Relaxed surfaces of ZrEu4N4 (R-3m)

Miller indices refer to the conventional cell with roughly a = 3.5 Å, c = 45.3 Å. A slab's termination, or an adsorbate's site, needn't be the most stable one. Unless it was free, the lattice is the bulk crystal's, which may come from another functional.

A (0001) slab (4 Eu, 4 N and 1 Zr atoms), relaxed in r2SCAN:
9
Lattice="3.4565 0 0 -1.7282 2.9934 0 0 0 26.8707" pbc="T T F"
Eu 0 0 7.735
N 0 1.996 9.004
Eu 1.728 0.998 10.626
N 0 0 12.239
Zr 0 1.996 13.435
N 1.728 0.998 14.632
Eu 0 0 16.245
N 0 1.996 17.867
Eu 1.728 0.998 19.136

A (1 0 -1 10) slab (20 Eu, 20 N and 5 Zr atoms), relaxed in r2SCAN with the first 9 atoms held:
45
Lattice="3.4565 0 0 0 18.4063 0 0 0 26.0436" pbc="T T F"
Eu 0 11.448 12.761
N 1.728 16.862 12.831
N 1.728 13.073 12.9
Eu 0 14.959 12.871
Zr 0 0 13.022
N 1.728 5.334 13.143
N 1.728 1.545 13.213
Eu 0 3.447 13.173
Eu 0 6.958 13.283
Eu 0 8.46 7.068
N 1.728 9.921 7.635
Eu 0 11.857 7.694
Eu 0 3.514 8.028
N 1.728 13.761 8.048
Eu 0 0.141 8.06
N 1.728 1.939 8.178
Zr 0 15.207 8.332
N 1.728 16.73 8.364
Eu 1.728 9.783 10.011
N 0 11.422 10.267
Eu 1.728 13.248 10.421
N 0 15.243 10.393
N 0 3.733 10.491
Eu 1.728 1.873 10.605
Zr 1.728 16.874 10.575
Eu 1.728 5.338 10.671
N 0 18.348 10.699
N 0 0.058 15.344
Eu 1.728 13.068 15.372
Eu 1.728 16.533 15.439
Zr 1.728 1.532 15.468
Eu 1.728 5.158 15.623
N 0 14.673 15.552
N 0 3.163 15.65
N 0 6.984 15.777
Eu 1.728 8.623 16.033
N 1.728 1.677 17.68
Zr 0 3.199 17.712
N 1.728 16.468 17.866
N 1.728 4.645 17.996
Eu 0 14.893 18.016
Eu 0 18.265 17.984
Eu 0 6.549 18.35
N 1.728 8.485 18.409
Eu 0 9.946 18.976

A (1 0 -1 13) slab (20 Eu, 20 N and 5 Zr atoms), relaxed in r2SCAN with the first 13 atoms held:
45
Lattice="3.4565 0 0 -1.7282 20.1863 0 0 0 25.8505" pbc="T T F"
Eu 1.728 16.125 11.24
N 0 17.754 11.176
Eu 1.728 11.734 12.317
N 0 10.105 12.381
Eu 1.728 8.237 12.645
N 0 3.242 12.928
Zr 1.728 4.798 12.925
N 0 6.354 12.922
Eu 1.728 1.359 13.205
Eu 0 18.048 13.533
N 1.728 19.677 13.469
Eu 0 13.658 14.611
N 1.728 12.029 14.675
Eu 1.728 7.634 7.554
N 0 6.104 7.879
Eu 1.728 4.294 7.988
N 0 2.533 8.51
Eu 0 14.306 8.562
Eu 0 17.759 8.573
N 1.728 19.73 8.601
Zr 1.728 1.008 8.674
N 1.728 15.854 8.867
Eu 0 9.796 9.946
N 1.728 8.183 9.952
Eu 0 6.342 10.303
N 1.728 4.445 10.625
N 1.728 1.329 10.715
Zr 0 2.965 10.687
Eu 1.728 19.577 11.015
Eu 0 10.206 14.836
N 1.728 8.268 15.136
N 1.728 5.152 15.225
Zr 0 6.632 15.163
Eu 0 3.255 15.546
N 1.728 1.413 15.899
Eu 1.728 19.987 15.904
N 0 13.927 16.983
Zr 1.728 8.588 17.176
N 0 10.053 17.25
N 0 7.063 17.34
Eu 1.728 12.024 17.278
Eu 1.728 15.476 17.286
Eu 1.728 5.303 17.861
N 0 3.493 17.97
Eu 1.728 1.963 18.296
